Relaxed structures from a DFT study of interstitial O near the interface of ZrO2/SiO2 on Si(001)

They can include metastable forms and reference structures, such as a clean host or a free molecule. Learned potentials proposed many of the starting structures, and made any amorphous part.

A periodic cell (H4O131Si122Zr33), relaxed in r2SCAN:
290
Lattice="10.8885 0 0 0 10.8885 0 1.0815 -0.3679 38.1182" pbc="T T T"
O 2.846 2.736 0.152
O 8.311 8.122 0.229
Si 4.023 3.864 0.29
Si 9.449 9.283 0.297
Si 1.586 1.737 0.43
Si 1.991 7.05 0.407
Si 4.093 9.388 0.44
Si 7.191 6.983 0.53
Si 7.492 1.806 0.59
Si 9.172 3.583 0.628
Si 2.819 0.058 1.632
Si 0.233 8.157 1.569
Si 8.47 0.032 1.741
Si 5.662 2.796 1.673
Si 3.023 5.465 1.742
Si 8.302 5.391 1.821
Si 5.623 8.205 1.773
Si 0.095 2.767 1.871
Si 4.263 1.387 2.995
Si 9.777 6.802 3.023
Si 1.524 9.54 3.023
Si 1.553 4.161 3.091
Si 7.025 9.583 3.075
Si 9.776 1.304 3.217
Si 6.918 4.113 3.183
Si 4.333 6.809 3.153
Si 5.62 0.038 4.409
Si 2.921 2.744 4.4
Si 2.905 8.196 4.411
Si 8.396 8.174 4.395
Si 0.249 -0.044 4.517
Si 8.341 2.715 4.465
Si 0.209 5.496 4.463
Si 5.638 5.475 4.56
Si 1.599 1.379 5.814
Si 6.975 1.371 5.809
Si 4.244 4.087 5.827
Si 9.727 4.099 5.8
Si 7.051 6.844 5.832
Si 1.561 6.851 5.808
Si 4.278 9.55 5.789
Si 9.729 9.505 5.822
Si 8.355 0.004 7.141
Si 2.944 0.024 7.187
Si 0.207 2.735 7.159
Si 5.63 2.737 7.166
Si 2.904 5.478 7.162
Si 8.387 5.457 7.191
Si 5.655 8.199 7.165
Si 11.087 8.165 7.191
Si 9.711 1.367 8.505
Si 1.556 4.121 8.521
Si 6.994 4.089 8.527
Si 4.289 6.815 8.521
Si 1.564 9.534 8.529
Si 7.022 9.553 8.534
Si 4.309 1.385 8.553
Si 9.739 6.814 8.567
Si 5.689 0.031 9.9
Si 11.051 -0.015 9.86
Si 8.342 2.713 9.883
Si 2.949 2.79 9.867
Si 11.093 5.448 9.916
Si 5.643 5.452 9.893
Si 2.945 8.185 9.887
Si 8.362 8.183 9.909
Si 1.556 1.386 11.106
Si 9.679 4.089 11.23
Si 4.35 9.54 11.23
Si 7.023 1.364 11.32
Si 4.313 4.109 11.305
Si 1.58 6.825 11.251
Si 6.985 6.82 11.257
Si 9.701 9.543 11.3
Si 2.963 0.091 12.434
Si 11.056 2.661 12.47
Si 2.96 5.518 12.639
Si 8.335 5.466 12.612
Si 11.105 8.179 12.613
Si 8.325 -0.033 12.733
Si 5.674 2.734 12.694
Si 5.677 8.186 12.666
Si 1.526 4.044 13.75
Si 1.666 9.613 13.779
Si 4.276 1.314 13.966
Si 9.781 1.33 13.967
Si 9.73 6.82 13.97
Si 7.01 4.123 14.069
Si 4.253 6.918 14.082
Si 6.998 9.487 14.193
Si 2.623 2.519 15.104
Si 10.936 5.189 15.111
Si 0.557 0.188 15.201
Si 8.726 2.973 15.233
Si 3.275 8.771 15.251
Si 5.088 10.402 15.278
Si 5.848 5.768 15.353
Si 8.238 7.852 15.5
O 1.565 1.395 15.653
O 9.843 4.09 15.72
O 7.056 6.77 15.806
H 0.84 5.819 16.191
O 3.064 3.334 16.441
O 8.176 2.201 16.565
O 11.196 10.245 16.597
H 5.359 -0.053 16.68
O 2.481 8.636 16.713
O 5.111 5.412 16.764
O 8.908 8.108 16.987
Si 1.283 9.356 17.564
Si 2.594 3.389 17.989
O 6.486 3.572 17.953
O 10.027 5.924 18.02
Si 7.869 2.736 18.062
O 1.072 3.991 18.101
Si 5.313 4.663 18.172
Si 9.782 7.515 18.23
O 11.223 8.249 18.264
O 9.238 3.485 18.546
O 2.669 1.903 18.598
O 3.828 4.211 18.678
Si 10.511 4.512 18.676
O 1.98 10.257 18.712
O 7.469 1.525 19.029
O 5.929 5.601 19.342
Si 2.074 0.753 19.547
O 9.003 7.755 19.661
O 0.575 1.252 19.939
O 6.652 10.108 20.031
O 10.753 4.769 20.246
Si 7.544 0.564 20.311
O 9.133 0.245 20.497
Si 6.395 5.211 20.848
O 2.96 0.567 20.884
Si 10.401 1.019 21.111
O 7.847 4.562 21.094
Si 9.213 8.012 21.256
Zr 5.984 8.823 21.364
O 5.322 4.154 21.488
O 6.381 6.671 21.571
O 10.411 8.955 21.596
O 7.092 1.227 21.706
O 3.288 5.75 21.747
O 10.041 2.41 21.928
Zr 9.739 4.469 21.857
O 4.139 8.23 21.97
O 9.344 6.608 22.115
O 7.875 8.609 22.075
O 2.891 3.137 22.2
Si 3.934 4.355 22.257
O 1.55 7.642 22.263
O 11.058 0.277 22.399
Si 3.03 7.164 22.473
O 5.349 10.318 22.643
Zr 3.192 1.013 22.803
O 11.323 4.806 23.194
Zr 0.695 9.217 23.193
Zr 7.605 6.643 23.398
O 2.588 9.951 23.361
Zr 6.61 0.861 23.611
O 4.912 1.957 23.674
O 1.644 1.796 23.808
O 3.894 4.574 23.916
O 6.486 5.013 23.916
Zr 10.457 1.531 24.039
O 8.881 4.878 23.994
O 8.442 1.999 24.085
O 3.363 7.184 24.141
O 5.904 7.625 24.128
Zr 1.882 3.82 24.211
Zr 4.448 9.201 24.231
Zr 10.456 6.022 24.805
O 8.766 7.476 24.845
O 11.489 7.84 24.785
O 10.675 10.603 24.839
O 6.264 10.147 24.964
Zr 7.554 3.627 25.144
Zr 5.061 5.929 25.09
O 3.745 0.296 25.187
O 11.018 3.083 25.326
O 1.413 5.466 25.543
O 6.613 1.681 25.634
Zr 4.562 2.206 25.821
O 2.736 3.032 25.981
O 5.622 4.012 26.057
Zr 2.152 7.307 26.137
O 3.755 8.735 26.151
O 6.765 6.255 26.403
O 8.623 9.786 26.596
O 3.782 5.998 26.657
O 9.81 5.984 26.681
Zr 6.83 -0.219 26.861
Zr 8.33 7.603 26.861
Zr 10.543 10.401 26.915
O 1.51 0.782 27.021
O 8.048 3.735 27.044
O 1.332 9.13 27.012
Zr 3.073 10.455 27.041
O 9.961 1.458 27.151
Zr 0.968 2.731 27.229
O 4.744 0.897 27.47
O 6.531 8.836 27.691
Zr 6.551 4.918 28.023
O 10.029 7.974 28.064
O 1.862 6.816 28.177
O 7.301 1.142 28.317
O 10.452 3.927 28.327
O 2.327 3.654 28.486
Zr 8.944 2.478 28.574
O 4.941 3.685 28.601
Zr 3.391 5.432 28.603
O 8.084 6.197 28.67
Zr 10.016 5.885 28.852
O 5.289 6.419 28.878
O 2.845 9.633 29.027
O 10.615 10.314 29.035
Zr 0.869 8.525 29.139
Zr 5.625 1.875 29.357
O 11.686 1.84 29.544
Zr 5.796 8.32 29.538
O 7.341 3.475 29.566
O 5.434 10.504 29.813
O 3.722 1.494 30.036
O 10.992 7.022 30.274
Zr 2.246 2.853 30.4
O 9.204 1.807 30.482
O 2.228 5.146 30.492
O 3.577 5.727 30.64
O 7.4 8.2 30.567
Zr 3.631 10.347 30.699
Zr 10.843 0.433 30.799
O 9.607 4.593 30.935
O 4.487 8.501 31.122
O 0.966 9.376 31.071
O 5.876 2.472 31.416
Zr 7.94 3.252 31.599
O 1.923 0.886 31.778
O 1.055 3.57 32.005
O 3.584 3.49 32.09
Si 7.693 8.415 32.143
Si 10.608 4.465 32.193
O 7.042 4.947 32.263
O 9.156 7.873 32.435
Zr 11.154 7.89 32.35
O 9.847 0.041 32.51
O 2.406 7.263 32.52
O 7.415 9.963 32.514
Si 4.833 2.648 32.655
Zr 2.568 5.222 32.686
O 11.245 5.821 32.785
O 7.817 1.72 32.861
O 3.209 9.884 32.909
O 6.509 7.593 32.977
Si 8.371 0.239 33.144
O 4.2 1.204 33.059
Si 2.717 0.514 33.172
Zr 4.082 8.002 33.217
O 9.723 3.635 33.314
Si 6.38 5.945 33.319
O 4.733 5.965 33.265
O 5.401 3.342 34.02
O 11.182 8.739 34.155
O 1.889 0.805 34.493
O 2.388 5.231 34.634
O 7.209 5.82 34.715
O 8.22 0.063 34.767
Si 9.959 3.453 34.962
O 3.392 7.643 35.067
O 11.482 2.892 35.298
O 8.764 2.517 35.483
O 3.454 2.563 35.514
O 9.639 4.922 35.545
O 9.241 7.48 35.461
Si 1.93 1.964 35.639
Si 5.082 2.817 35.55
Si 10.731 8.162 35.585
O 6.166 1.588 35.697
Si 8.483 6.067 35.7
Si 2.41 6.478 35.671
Si 7.776 1.254 35.767
O 11.797 7.008 35.968
O 5.415 3.817 36.8
O 10.78 9.251 36.82
O 1.86 1.258 37.098
O 2.842 5.884 37.122
O 7.837 6.014 37.19
O 8.103 0.791 37.271
H 5.822 9.586 37.344
H 10.749 3.64 37.424
O 4.094 7.881 38.087

A periodic cell (H4O131Si122Zr33, charge -1, net moment 1 μB), relaxed in r2SCAN:
290
Lattice="10.8885 0 0 0 10.8885 0 1.0815 -0.3679 38.1182" pbc="T T T"
O 3.045 8.218 0.014
O 2.896 2.736 0.253
Si 4.087 3.849 0.295
O 8.339 8.103 0.294
Si 9.486 9.25 0.258
Si 1.629 1.733 0.439
Si 2.015 7.013 0.393
Si 4.125 9.364 0.438
Si 7.554 1.768 0.516
Si 7.212 6.958 0.515
Si 9.219 3.568 0.618
Si 2.855 0.037 1.643
Si 0.265 8.132 1.577
Si 8.51 0.01 1.729
Si 5.724 2.749 1.662
Si 3.061 5.445 1.757
Si 8.329 5.362 1.822
Si 5.655 8.186 1.786
Si 0.124 2.749 1.892
Si 4.306 1.364 2.991
Si 9.803 6.778 3.018
Si 1.55 9.518 3.024
Si 1.589 4.142 3.096
Si 7.062 9.567 3.068
Si 9.799 1.28 3.22
Si 6.952 4.077 3.18
Si 4.359 6.794 3.161
Si 5.654 0.015 4.419
Si 2.956 2.719 4.409
Si 2.929 8.178 4.428
Si 8.423 8.151 4.403
Si 8.37 2.691 4.483
Si 0.234 5.473 4.473
Si 0.272 10.82 4.527
Si 5.664 5.444 4.562
Si 6.999 1.349 5.822
Si 1.623 1.356 5.818
Si 4.27 4.066 5.837
Si 9.754 4.077 5.811
Si 1.583 6.83 5.818
Si 7.073 6.818 5.833
Si 4.305 9.532 5.797
Si 9.752 9.481 5.831
Si 2.966 0.003 7.202
Si 8.377 -0.021 7.161
Si 0.232 2.711 7.176
Si 5.652 2.715 7.186
Si 8.407 5.434 7.205
Si 2.924 5.454 7.179
Si 0.219 8.142 7.209
Si 5.676 8.173 7.178
Si 9.73 1.345 8.521
Si 1.574 4.097 8.538
Si 7.015 4.068 8.543
Si 4.306 6.794 8.535
Si 1.582 9.515 8.541
Si 7.038 9.529 8.548
Si 4.322 1.367 8.567
Si 9.755 6.791 8.581
Si 5.701 0.011 9.918
Si 11.068 -0.036 9.885
Si 8.36 2.691 9.909
Si 2.962 2.766 9.896
Si 5.659 5.429 9.913
Si 11.105 5.421 9.938
Si 2.958 8.165 9.907
Si 8.377 8.158 9.93
Si 1.566 1.365 11.137
Si 4.356 9.525 11.245
Si 7.031 1.345 11.34
Si 4.327 4.089 11.327
Si 9.694 4.065 11.259
Si 1.59 6.802 11.266
Si 6.999 6.797 11.275
Si 9.713 9.52 11.318
Si 2.969 0.069 12.475
Si 11.067 2.636 12.52
Si 8.341 5.439 12.646
Si 11.109 8.147 12.638
Si 5.685 2.717 12.727
Si 2.971 5.5 12.662
Si 5.684 8.17 12.678
Si 8.331 -0.056 12.752
Si 1.541 4.036 13.782
Si 1.667 9.576 13.802
Si 4.282 1.303 14.001
Si 9.774 1.298 14.002
Si 9.727 6.798 13.998
Si 7.013 4.108 14.107
Si 4.26 6.915 14.088
Si 6.997 9.464 14.202
Si 0.549 0.14 15.24
Si 2.621 2.506 15.157
Si 10.949 5.178 15.152
Si 8.723 2.943 15.289
Si 3.282 8.758 15.29
Si 5.101 10.39 15.305
Si 5.83 5.76 15.392
Si 8.232 7.841 15.531
O 1.551 1.365 15.602
O 9.861 4.057 15.703
O 7.049 6.756 15.831
H 0.875 5.814 16.204
O 3.006 3.249 16.527
O 8.164 2.185 16.606
O 11.242 10.235 16.644
H 5.395 -0.072 16.701
O 5.006 5.418 16.742
O 2.503 8.623 16.737
O 8.922 8.175 16.968
Si 1.328 9.353 17.641
O 6.43 3.614 17.835
O 9.978 5.964 17.899
Si 7.804 2.78 18.096
Si 2.493 3.361 18.08
O 0.995 4.026 18.091
Si 5.237 4.661 18.168
Si 9.778 7.542 18.235
O 11.244 8.235 18.264
O 9.163 3.569 18.518
O 2.463 1.912 18.746
O 3.768 4.184 18.688
Si 10.441 4.593 18.683
O 2.072 10.24 18.749
O 7.339 1.616 19.069
O 5.86 5.619 19.291
O 8.993 7.786 19.63
Si 2.053 0.68 19.726
O 6.474 10.177 19.995
O 11.423 0.904 20.184
O 10.682 4.976 20.201
Si 7.418 0.588 20.323
O 8.988 0.191 20.412
Si 6.293 5.292 20.835
O 3.022 0.574 20.989
O 7.75 4.681 21.072
Si 10.173 0.974 21.2
Si 9.204 8.094 21.236
O 5.212 4.232 21.45
Zr 5.879 8.905 21.39
O 9.826 2.525 21.489
O 6.259 6.771 21.495
O 10.405 9.063 21.506
O 7.03 1.238 21.733
O 3.171 5.789 21.722
Zr 9.666 4.453 21.815
O 4.019 8.288 21.878
O 7.83 8.669 21.997
O 9.343 6.698 22.102
O 2.842 3.156 22.263
Si 3.848 4.418 22.274
O 1.438 7.696 22.271
Si 2.923 7.222 22.432
O 10.505 0.375 22.676
O 5.247 10.395 22.664
Zr 3.197 1.09 22.957
O 11.242 4.716 23.141
Zr 11.475 9.313 23.215
Zr 7.554 6.707 23.311
O 2.474 10.009 23.375
Zr 6.552 0.892 23.662
O 4.948 2.071 23.694
O 1.476 1.768 23.807
O 6.424 5.11 23.834
O 3.812 4.67 23.908
O 8.816 4.897 23.882
O 5.833 7.692 24.043
O 8.468 2.031 24.084
O 3.3 7.256 24.09
Zr 1.816 3.797 24.229
Zr 4.36 9.247 24.219
Zr 10.407 1.434 24.556
Zr 10.41 6.046 24.675
O 11.413 7.865 24.733
O 8.673 7.465 24.792
Zr 7.504 3.668 25.018
O 6.186 10.15 24.962
O 10.724 10.398 24.999
O 3.709 0.426 25.123
Zr 4.999 6.004 25.055
O 1.389 5.514 25.372
O 11.037 3.173 25.473
O 6.597 1.692 25.66
O 5.619 4.109 25.934
O 2.759 3.046 25.984
Zr 2.075 7.312 26.043
Zr 4.637 2.295 26.089
O 3.687 8.803 26.09
O 6.675 6.265 26.399
O 8.482 9.692 26.545
O 9.798 5.994 26.553
O 3.716 6.114 26.651
Zr 8.267 7.557 26.843
O 1.383 0.825 26.872
O 9.814 1.316 26.91
O 8.046 3.706 26.918
Zr 6.675 10.539 26.894
O 1.358 9.077 27.046
Zr 10.399 10.154 27.03
Zr 2.957 10.524 26.96
Zr 1.093 2.782 27.333
O 4.757 0.672 27.462
O 6.408 8.705 27.72
Zr 6.535 4.822 27.925
O 1.369 6.569 27.949
O 9.998 8.098 27.948
O 5.146 3.145 28.133
O 7.364 0.96 28.32
O 10.431 3.897 28.274
Zr 8.913 2.407 28.376
O 2.424 3.862 28.474
O 8.168 6.093 28.537
Zr 3.235 5.836 28.7
Zr 10.163 5.926 28.661
O 5.298 6.112 29.004
O 2.553 10.295 28.998
Zr 1.164 8.497 29.108
O 10.687 10.307 29.079
O 3.256 7.844 29.176
Zr 5.7 1.663 29.379
O 1.011 1.949 29.466
O 7.352 3.396 29.488
Zr 5.507 8.185 29.496
O 5.314 10.416 29.733
O 3.821 1.563 30.161
O 11.08 7.065 30.228
O 9.344 1.849 30.325
Zr 2.452 3.043 30.366
O 7.177 8.097 30.513
O 2.894 5.168 30.572
Zr 10.989 0.534 30.69
Zr 3.508 10.373 30.689
O 9.636 4.609 30.966
O 1.222 9.381 31.058
O 4.569 8.649 31.329
O 5.947 2.47 31.433
Zr 8.012 3.28 31.459
O 2.003 0.928 31.822
O 1.154 3.702 31.903
Si 7.681 8.423 32.001
O 3.64 3.466 32.243
Si 10.673 4.523 32.178
O 9.191 7.949 32.229
Zr 11.19 7.941 32.225
O 7.12 4.945 32.254
O 9.97 0.028 32.392
O 7.494 10 32.365
O 2.48 7.273 32.508
Si 4.92 2.618 32.681
Zr 2.614 5.251 32.655
O 7.998 1.752 32.758
O 11.293 5.888 32.773
Si 8.487 0.24 33.001
O 6.625 7.616 33.021
O 3.169 9.893 33.078
Si 2.778 0.548 33.213
O 4.295 1.185 33.154
O 4.793 5.991 33.196
Zr 4.122 8.059 33.227
Si 6.44 5.967 33.272
O 9.906 3.658 33.357
O 5.523 3.322 34.049
O 11.181 8.702 34.12
O 1.925 0.906 34.515
O 8.303 0.066 34.649
O 2.441 5.198 34.653
O 7.223 5.788 34.717
Si 10.06 3.477 34.974
O 3.442 7.622 35.146
O 11.576 2.972 35.418
O 8.894 2.487 35.488
Si 5.193 2.798 35.548
O 9.256 7.459 35.484
Si 10.764 8.116 35.532
O 3.566 2.563 35.612
O 9.653 4.907 35.617
Si 7.894 1.225 35.684
O 6.283 1.577 35.734
Si 2.017 2.025 35.664
Si 8.491 6.047 35.681
Si 2.447 6.454 35.653
O 11.825 6.981 35.987
O 5.511 3.785 36.839
O 10.801 9.21 36.804
O 1.921 1.279 37.127
O 2.841 5.842 37.145
O 8.224 0.727 37.208
O 7.838 6.016 37.194
H 5.853 9.563 37.346
H 10.843 3.675 37.456

A periodic cell (H4O131Si122Zr33), relaxed in r2SCAN:
290
Lattice="10.8885 0 0 0 10.8885 0 1.0815 -0.3679 38.1182" pbc="T T T"
O 2.878 2.697 0.164
O 8.331 8.082 0.24
Si 4.056 3.823 0.314
Si 9.479 9.231 0.341
Si 1.608 1.704 0.418
Si 2.002 6.986 0.364
Si 4.099 9.333 0.423
Si 7.216 6.934 0.53
Si 7.538 1.765 0.569
Si 9.2 3.549 0.621
Si 2.833 0.011 1.618
Si 0.263 8.094 1.577
Si 5.695 2.738 1.665
Si 3.035 5.427 1.736
Si 8.488 -0.005 1.751
Si 8.323 5.346 1.825
Si 5.636 8.16 1.76
Si 0.117 2.728 1.866
Si 4.281 1.339 2.987
Si 9.794 6.756 3.031
Si 1.544 9.496 3.02
Si 1.569 4.124 3.09
Si 4.344 6.773 3.147
Si 7.033 9.542 3.071
Si 9.795 1.271 3.22
Si 6.937 4.064 3.181
Si 5.633 -0.002 4.41
Si 2.94 2.705 4.393
Si 8.41 8.137 4.393
Si 2.923 8.161 4.415
Si 8.361 2.679 4.471
Si 0.226 5.455 4.471
Si 0.266 10.805 4.515
Si 5.651 5.435 4.551
Si 1.615 1.345 5.811
Si 6.987 1.335 5.81
Si 4.257 4.053 5.825
Si 9.741 4.065 5.809
Si 1.576 6.819 5.811
Si 7.062 6.808 5.828
Si 4.292 9.516 5.795
Si 9.74 9.472 5.821
Si 8.369 -0.028 7.144
Si 2.958 -0.005 7.19
Si 0.224 2.702 7.163
Si 5.643 2.707 7.167
Si 2.918 5.446 7.164
Si 8.399 5.428 7.193
Si 0.211 8.136 7.192
Si 5.67 8.165 7.168
Si 9.723 1.339 8.509
Si 1.568 4.094 8.526
Si 7.004 4.062 8.53
Si 4.3 6.787 8.524
Si 1.573 9.508 8.53
Si 7.033 9.525 8.539
Si 4.319 1.361 8.556
Si 9.748 6.788 8.571
Si 5.7 0.009 9.903
Si 11.062 -0.039 9.866
Si 8.354 2.69 9.886
Si 2.96 2.766 9.876
Si 5.655 5.427 9.898
Si 11.103 5.425 9.921
Si 2.956 8.162 9.889
Si 8.374 8.159 9.918
Si 1.564 1.364 11.116
Si 9.686 4.069 11.237
Si 4.355 9.524 11.233
Si 7.032 1.345 11.325
Si 4.323 4.09 11.313
Si 1.589 6.807 11.255
Si 6.992 6.799 11.264
Si 9.711 9.523 11.308
Si 2.97 0.072 12.447
Si 11.064 2.643 12.478
Si 8.342 5.447 12.623
Si 2.97 5.505 12.645
Si 11.117 8.162 12.622
Si 8.336 -0.048 12.739
Si 5.686 2.718 12.702
Si 5.682 8.174 12.668
Si 1.534 4.032 13.752
Si 1.668 9.6 13.799
Si 4.284 1.303 13.975
Si 9.784 1.319 13.981
Si 9.737 6.807 13.977
Si 7.013 4.111 14.085
Si 4.252 6.92 14.087
Si 7.003 9.473 14.195
Si 2.632 2.515 15.112
Si 10.946 5.177 15.116
Si 0.561 0.184 15.216
Si 8.732 2.963 15.251
Si 3.278 8.772 15.279
Si 5.099 10.393 15.288
Si 5.847 5.773 15.353
Si 8.246 7.845 15.504
O 1.575 1.389 15.657
O 9.854 4.08 15.729
O 7.069 6.759 15.812
H 0.855 5.807 16.192
O 3.066 3.332 16.449
O 8.192 2.2 16.594
O 11.205 10.259 16.623
H 5.38 -0.06 16.686
O 5.08 5.452 16.756
O 2.494 8.664 16.75
O 8.913 8.119 16.989
Si 1.29 9.38 17.601
O 6.508 3.647 17.903
Si 2.602 3.397 17.999
O 10.039 5.944 18.015
Si 7.865 2.779 18.072
O 1.08 4.002 18.116
Si 5.31 4.703 18.161
Si 9.784 7.531 18.239
O 11.222 8.27 18.288
O 2.685 1.917 18.619
O 9.241 3.512 18.564
O 3.837 4.227 18.677
Si 10.52 4.535 18.681
O 1.97 10.283 18.76
O 7.404 1.617 19.069
O 5.918 5.644 19.331
Si 2.076 0.788 19.588
O 8.989 7.76 19.666
O 0.576 1.315 19.946
O 6.633 10.17 20.027
Si 7.522 0.627 20.327
O 10.753 4.814 20.25
O 9.119 0.321 20.453
Si 6.365 5.277 20.847
O 2.944 0.619 20.937
Si 10.379 1.082 21.096
O 7.822 4.641 21.109
Si 9.187 8.055 21.257
Zr 5.961 8.898 21.364
O 5.291 4.224 21.49
O 6.338 6.745 21.555
O 10.372 9.023 21.568
O 7.091 1.247 21.743
O 3.253 5.815 21.706
O 10.003 2.468 21.924
Zr 9.722 4.534 21.854
O 4.118 8.299 21.974
O 9.33 6.669 22.148
O 7.848 8.658 22.072
O 2.867 3.2 22.223
O 1.533 7.738 22.197
Si 3.9 4.431 22.253
O 11.018 0.339 22.39
Si 2.998 7.226 22.437
O 5.297 10.389 22.651
Zr 3.209 1.099 22.861
O 11.291 4.839 23.208
Zr 0.667 9.281 23.157
Zr 7.552 6.699 23.398
O 2.556 10.019 23.413
Zr 6.54 0.922 23.646
O 4.911 2.049 23.693
O 1.607 1.844 23.818
O 3.841 4.687 23.899
O 6.438 5.102 23.913
Zr 10.415 1.62 24.012
O 8.838 4.897 23.994
O 8.381 2.058 24.098
O 3.299 7.243 24.111
O 5.849 7.671 24.14
Zr 1.882 3.853 24.236
Zr 4.41 9.248 24.213
O 11.412 7.86 24.716
O 10.593 -0.219 24.791
Zr 10.4 6.036 24.81
O 8.682 7.446 24.906
O 6.264 10.152 24.955
Zr 7.481 3.672 25.095
Zr 4.975 5.997 25.117
O 3.761 0.385 25.241
O 11.002 3.138 25.337
O 1.362 5.503 25.54
O 6.561 1.69 25.709
O 2.735 3.065 26.002
O 5.572 4.094 25.981
Zr 2.089 7.344 26.067
O 3.692 8.753 26.119
Zr 4.596 2.256 26.154
O 6.661 6.275 26.47
O 3.699 6.043 26.708
O 9.802 6.048 26.738
O 8.625 9.69 26.667
Zr 10.486 10.506 26.832
Zr 8.273 7.542 26.933
Zr 6.776 10.586 26.861
O 1.494 0.83 27
O 7.963 3.749 27.016
O 1.202 9.171 26.963
Zr 3.028 10.453 27.008
O 9.926 1.526 27.075
Zr 0.972 2.774 27.24
O 4.813 0.591 27.549
O 6.477 8.759 27.726
Zr 6.385 4.826 27.97
O 1.684 6.946 28.067
O 5.049 3.12 28.169
O 7.37 0.997 28.343
O 10.39 3.911 28.299
O 9.865 7.875 28.412
Zr 8.862 2.477 28.497
O 2.282 3.821 28.488
O 7.974 6.046 28.67
Zr 3.091 5.633 28.772
Zr 9.915 5.8 28.904
O 5.13 6.275 28.987
O 2.791 9.608 28.994
O 10.591 10.388 28.975
Zr 11.681 8.606 29.068
Zr 5.695 1.653 29.42
O 0.929 1.882 29.498
O 7.245 3.398 29.552
Zr 5.774 8.197 29.56
O 5.455 10.383 29.93
O 3.755 1.388 30.02
O 11.256 6.86 30.301
O 9.267 1.898 30.421
Zr 2.437 2.874 30.41
O 1.549 5.968 30.376
O 3.425 4.747 30.576
O 7.396 8.09 30.557
Zr 10.886 0.532 30.726
Zr 3.587 10.26 30.69
O 9.556 4.686 30.9
O 0.911 9.362 31.021
O 4.402 8.363 31.072
O 5.784 2.55 31.436
Zr 7.897 3.262 31.552
O 1.987 0.862 31.771
O 1.063 3.717 31.787
Si 10.591 4.531 32.13
Si 7.767 8.396 32.098
O 7.133 4.978 32.253
O 9.261 7.885 32.319
O 7.524 9.956 32.416
O 9.919 0.134 32.47
O 3.389 3.247 32.461
Zr 2.521 5.199 32.52
Zr 11.249 7.965 32.458
O 2.431 7.261 32.55
O 7.8 1.703 32.767
Si 4.817 2.58 32.752
O 11.207 5.862 32.803
O 3.189 9.823 32.876
O 6.608 7.613 32.999
Si 8.427 0.255 33.079
O 4.341 1.049 33.1
Si 2.793 0.487 33.164
O 9.8 3.603 33.243
O 4.804 5.967 33.16
Zr 4.129 7.963 33.229
Si 6.441 5.958 33.301
O 5.484 3.304 34.057
O 11.183 8.821 34.216
O 1.964 0.787 34.483
O 2.458 5.212 34.516
O 8.247 0.061 34.697
O 7.235 5.81 34.716
Si 10.022 3.432 34.898
O 3.463 7.592 35.064
O 11.542 2.881 35.258
O 8.825 2.491 35.41
O 3.523 2.532 35.539
O 9.679 4.896 35.486
O 9.282 7.455 35.459
Si 1.99 1.953 35.621
Si 5.146 2.794 35.584
Si 2.457 6.406 35.602
Si 10.767 8.138 35.618
Si 7.842 1.234 35.736
O 6.233 1.568 35.74
Si 8.524 6.034 35.686
O 11.846 6.969 35.879
O 5.464 3.796 36.834
O 10.838 9.194 36.868
O 1.885 1.252 37.083
O 2.85 5.823 37.074
O 8.219 0.756 37.225
O 7.897 5.96 37.182
H 5.83 9.535 37.329
H 10.765 3.608 37.41
O 4.104 7.824 38.06
